Relaxed structures: Fm-3m Co2MnGe(110) on R-3m CuCrO2(01-12)

3 cells of Co2MnGe(110) on 2 of CuCrO2(01-12), with [001] along [2-1-10]; the film is strained by +3.5% and −0.4% in the plane and −1.7% along its normal. The learned potential PET-MAD placed the film on the substrate, for up to three pairs of terminations. DFT then relaxed up to 6 Å on each side of the interface, with the rest of the substrate held and the rest of the film rigid, and the same atoms of each slab alone.

The interface (36 Co, 32 Cr, 32 Cu, 18 Ge, 18 Mn and 64 O atoms), relaxed in r2SCAN+rVV10:
200
Lattice="5.8661 0 0 -0.0278 11.9734 0 0 0 43.2" pbc="T T F"
O 1.264 2.547 6.581
O 4.199 2.547 6.581
O 1.252 8.534 6.581
O 4.184 8.534 6.581
Cu 1.269 0.777 7.152
Cu 4.211 0.777 7.153
Cr 2.732 3.567 7.17
Cr 5.665 3.57 7.17
Cu 1.264 6.764 7.153
Cu 4.188 6.764 7.152
Cr 2.718 9.557 7.17
Cr 5.651 9.554 7.17
O 1.266 4.933 7.538
O 4.198 4.933 7.538
O 1.251 10.92 7.538
O 4.186 10.92 7.538
O 2.732 3.312 9.091
O 5.666 3.313 9.09
O 2.719 9.299 9.09
O 5.652 9.299 9.091
Cr 1.264 4.548 9.53
Cr 4.198 4.548 9.529
Cr 1.251 10.535 9.529
Cr 4.184 10.534 9.53
Cu 2.743 1.535 9.591
Cu 5.672 1.534 9.587
Cu 2.725 7.521 9.587
Cu 5.662 7.522 9.591
O 2.732 5.744 10.068
O 5.664 5.744 10.068
O 2.717 11.731 10.068
O 5.651 11.73 10.068
O 1.263 4.05 11.472
O 4.196 4.05 11.472
O 1.249 10.036 11.472
O 4.182 10.036 11.472
Cu 1.271 2.288 11.999
Cu 4.204 2.288 11.999
Cr 2.73 5.281 11.999
Cr 5.663 5.281 11.999
Cu 1.257 8.274 11.999
Cu 4.19 8.274 11.999
Cr 2.716 11.268 11.999
Cr 5.649 11.268 11.999
O 1.278 0.525 12.527
O 4.211 0.525 12.527
O 1.264 6.512 12.527
O 4.197 6.512 12.527
O 2.766 4.79 13.924
O 5.699 4.79 13.924
O 2.752 10.776 13.924
O 5.685 10.776 13.924
Cr 1.314 0.034 14.451
Cr 4.247 0.034 14.451
Cu 2.773 3.027 14.451
Cu 5.707 3.027 14.451
Cr 1.3 6.021 14.451
Cr 4.233 6.021 14.451
Cu 2.76 9.014 14.451
Cu 5.693 9.014 14.451
O 2.781 1.265 14.978
O 5.714 1.265 14.978
O 2.767 7.252 14.978
O 5.7 7.252 14.978
O 1.336 5.529 16.375
O 4.269 5.529 16.375
O 1.322 11.516 16.375
O 4.255 11.516 16.375
Cr 2.817 0.774 16.903
Cr 5.75 0.774 16.903
Cu 1.343 3.767 16.903
Cu 4.276 3.767 16.903
Cr 2.803 6.761 16.903
Cr 5.736 6.761 16.903
Cu 1.329 9.754 16.903
Cu 4.263 9.754 16.903
O 1.351 2.005 17.43
O 4.284 2.005 17.43
O 1.337 7.992 17.43
O 4.27 7.992 17.43
O 2.853 0.282 18.827
O 5.786 0.282 18.827
O 2.839 6.269 18.827
O 5.772 6.269 18.827
Cr 1.387 1.514 19.354
Cr 4.32 1.514 19.354
Cu 2.846 4.507 19.354
Cu 5.779 4.507 19.354
Cr 1.373 7.5 19.354
Cr 4.306 7.5 19.354
Cu 2.832 10.494 19.354
Cu 5.765 10.494 19.354
O 2.845 2.742 19.874
O 5.774 2.742 19.874
O 2.851 8.729 19.88
O 5.78 8.733 19.862
O 1.369 1.046 21.283
O 4.304 1.041 21.282
O 1.456 7.022 21.277
O 4.4 7.023 21.277
Cu 1.375 5.246 21.741
Cu 4.367 5.25 21.744
Cr 2.822 2.284 21.805
Cr 5.755 2.278 21.811
Cr 2.94 8.239 21.812
Cr 0.008 8.27 21.78
Cu 1.426 11.258 21.776
Cu 4.337 11.251 21.787
O 1.355 3.501 22.292
O 4.272 3.511 22.319
O 1.492 9.497 22.288
O 4.409 9.489 22.314
O 2.81 1.837 23.741
O 5.711 1.834 23.732
O 0.108 7.826 23.689
O 3.042 7.781 23.734
Cu 5.801 6.069 24.128
Cu 2.992 0.075 24.194
Cr 4.528 9.046 24.238
Cr 1.614 9.066 24.207
Cr 1.287 3.062 24.285
Cr 4.236 3.111 24.27
Cu 0.104 0.119 24.401
O 5.703 4.336 24.587
O 0.159 10.248 24.621
O 2.72 4.314 24.7
O 3.098 10.282 24.683
Cu 2.367 6.286 24.819
Mn 2.178 4.074 26.578
Co 0.507 6.033 26.647
Co 3.408 10.045 26.615
Co 0.449 10.07 26.572
Mn 2.03 0.097 26.724
Co 0.613 2.073 26.745
Co 3.587 2.072 26.787
Co 3.654 6.056 26.82
Mn 2.008 8.001 26.805
Ge 4.932 8.061 26.833
Ge 4.97 0.134 26.861
Ge 5.009 3.99 26.881
Co 0.596 0.056 28.737
Co 3.491 0.065 28.733
Ge 2.055 2.074 28.715
Co 0.655 4.058 28.706
Ge 2.046 6.039 28.71
Co 0.552 8.058 28.741
Ge 2.009 10.042 28.679
Mn 4.931 10.052 28.675
Mn 5.003 2.065 28.764
Co 3.5 4.058 28.761
Mn 5.013 6.04 28.756
Co 3.494 8.045 28.755
Mn 2.052 0.062 30.718
Ge 4.988 0.057 30.715
Co 0.596 2.062 30.716
Co 3.518 2.059 30.71
Mn 2.054 4.056 30.728
Ge 4.996 4.058 30.708
Co 0.592 6.049 30.716
Co 3.513 6.05 30.712
Mn 2.033 8.049 30.715
Ge 4.968 8.053 30.725
Co 0.562 10.042 30.69
Co 3.487 10.046 30.693
Co 0.592 0.064 32.689
Co 3.525 0.064 32.689
Ge 2.053 2.059 32.689
Mn 4.987 2.059 32.689
Co 0.582 4.055 32.689
Co 3.515 4.055 32.689
Ge 2.044 6.051 32.689
Mn 4.977 6.051 32.689
Co 0.573 8.046 32.689
Co 3.506 8.046 32.689
Ge 2.035 10.042 32.689
Mn 4.968 10.042 32.689
Mn 2.058 0.064 34.66
Ge 4.991 0.064 34.66
Co 0.587 2.059 34.66
Co 3.52 2.059 34.66
Mn 2.049 4.055 34.66
Ge 4.982 4.055 34.66
Co 0.578 6.051 34.66
Co 3.511 6.051 34.66
Mn 2.039 8.046 34.66
Ge 4.973 8.046 34.66
Co 0.568 10.042 34.66
Co 3.501 10.042 34.66
Co 0.592 0.064 36.63
Co 3.525 0.064 36.63
Ge 2.053 2.059 36.63
Mn 4.987 2.059 36.63
Co 0.582 4.055 36.63
Co 3.515 4.055 36.63
Ge 2.044 6.051 36.63
Mn 4.977 6.051 36.63
Co 0.573 8.046 36.63
Co 3.506 8.046 36.63
Ge 2.035 10.042 36.63
Mn 4.968 10.042 36.63

The strained slab of Fm-3m Co2MnGe(110) alone (36 Co, 18 Ge and 18 Mn atoms), relaxed in r2SCAN+rVV10:
72
Lattice="5.8661 0 0 -0.0278 11.9734 0 0 0 23.04" pbc="T T F"
Mn 2.366 0.21 6.565
Ge 5.299 0.209 6.59
Co 0.823 2.205 6.583
Co 3.9 2.205 6.583
Mn 2.357 4.201 6.565
Ge 5.29 4.201 6.59
Co 0.813 6.196 6.583
Co 3.891 6.196 6.583
Mn 2.348 8.192 6.565
Ge 5.281 8.192 6.59
Co 0.804 10.187 6.583
Co 3.882 10.188 6.583
Ge 2.362 2.205 8.517
Ge 2.352 6.197 8.517
Ge 2.343 10.188 8.517
Co 0.897 0.21 8.564
Co 3.835 0.209 8.564
Mn 5.295 2.205 8.567
Co 0.888 4.202 8.564
Co 3.826 4.201 8.564
Mn 5.285 6.197 8.567
Co 0.879 8.193 8.564
Co 3.817 8.192 8.564
Mn 5.276 10.188 8.567
Mn 2.366 0.21 10.531
Ge 5.299 0.21 10.533
Co 0.907 2.205 10.529
Co 3.816 2.206 10.528
Mn 2.357 4.201 10.531
Ge 5.29 4.201 10.533
Co 0.898 6.196 10.529
Co 3.807 6.197 10.528
Mn 2.348 8.192 10.531
Ge 5.281 8.192 10.533
Co 0.888 10.187 10.529
Co 3.798 10.188 10.528
Co 0.9 0.21 12.505
Co 3.833 0.21 12.505
Ge 2.362 2.205 12.505
Mn 5.295 2.205 12.505
Co 0.891 4.201 12.505
Co 3.824 4.201 12.505
Ge 2.352 6.197 12.505
Mn 5.285 6.197 12.505
Co 0.881 8.192 12.505
Co 3.814 8.192 12.505
Ge 2.343 10.188 12.505
Mn 5.276 10.188 12.505
Mn 2.366 0.21 14.476
Ge 5.299 0.21 14.476
Co 0.895 2.205 14.476
Co 3.828 2.205 14.476
Mn 2.357 4.201 14.476
Ge 5.29 4.201 14.476
Co 0.886 6.197 14.476
Co 3.819 6.197 14.476
Mn 2.348 8.192 14.476
Ge 5.281 8.192 14.476
Co 0.877 10.188 14.476
Co 3.81 10.188 14.476
Co 0.9 0.21 16.447
Co 3.833 0.21 16.447
Ge 2.362 2.205 16.447
Mn 5.295 2.205 16.447
Co 0.891 4.201 16.447
Co 3.824 4.201 16.447
Ge 2.352 6.197 16.447
Mn 5.285 6.197 16.447
Co 0.881 8.192 16.447
Co 3.814 8.192 16.447
Ge 2.343 10.188 16.447
Mn 5.276 10.188 16.447
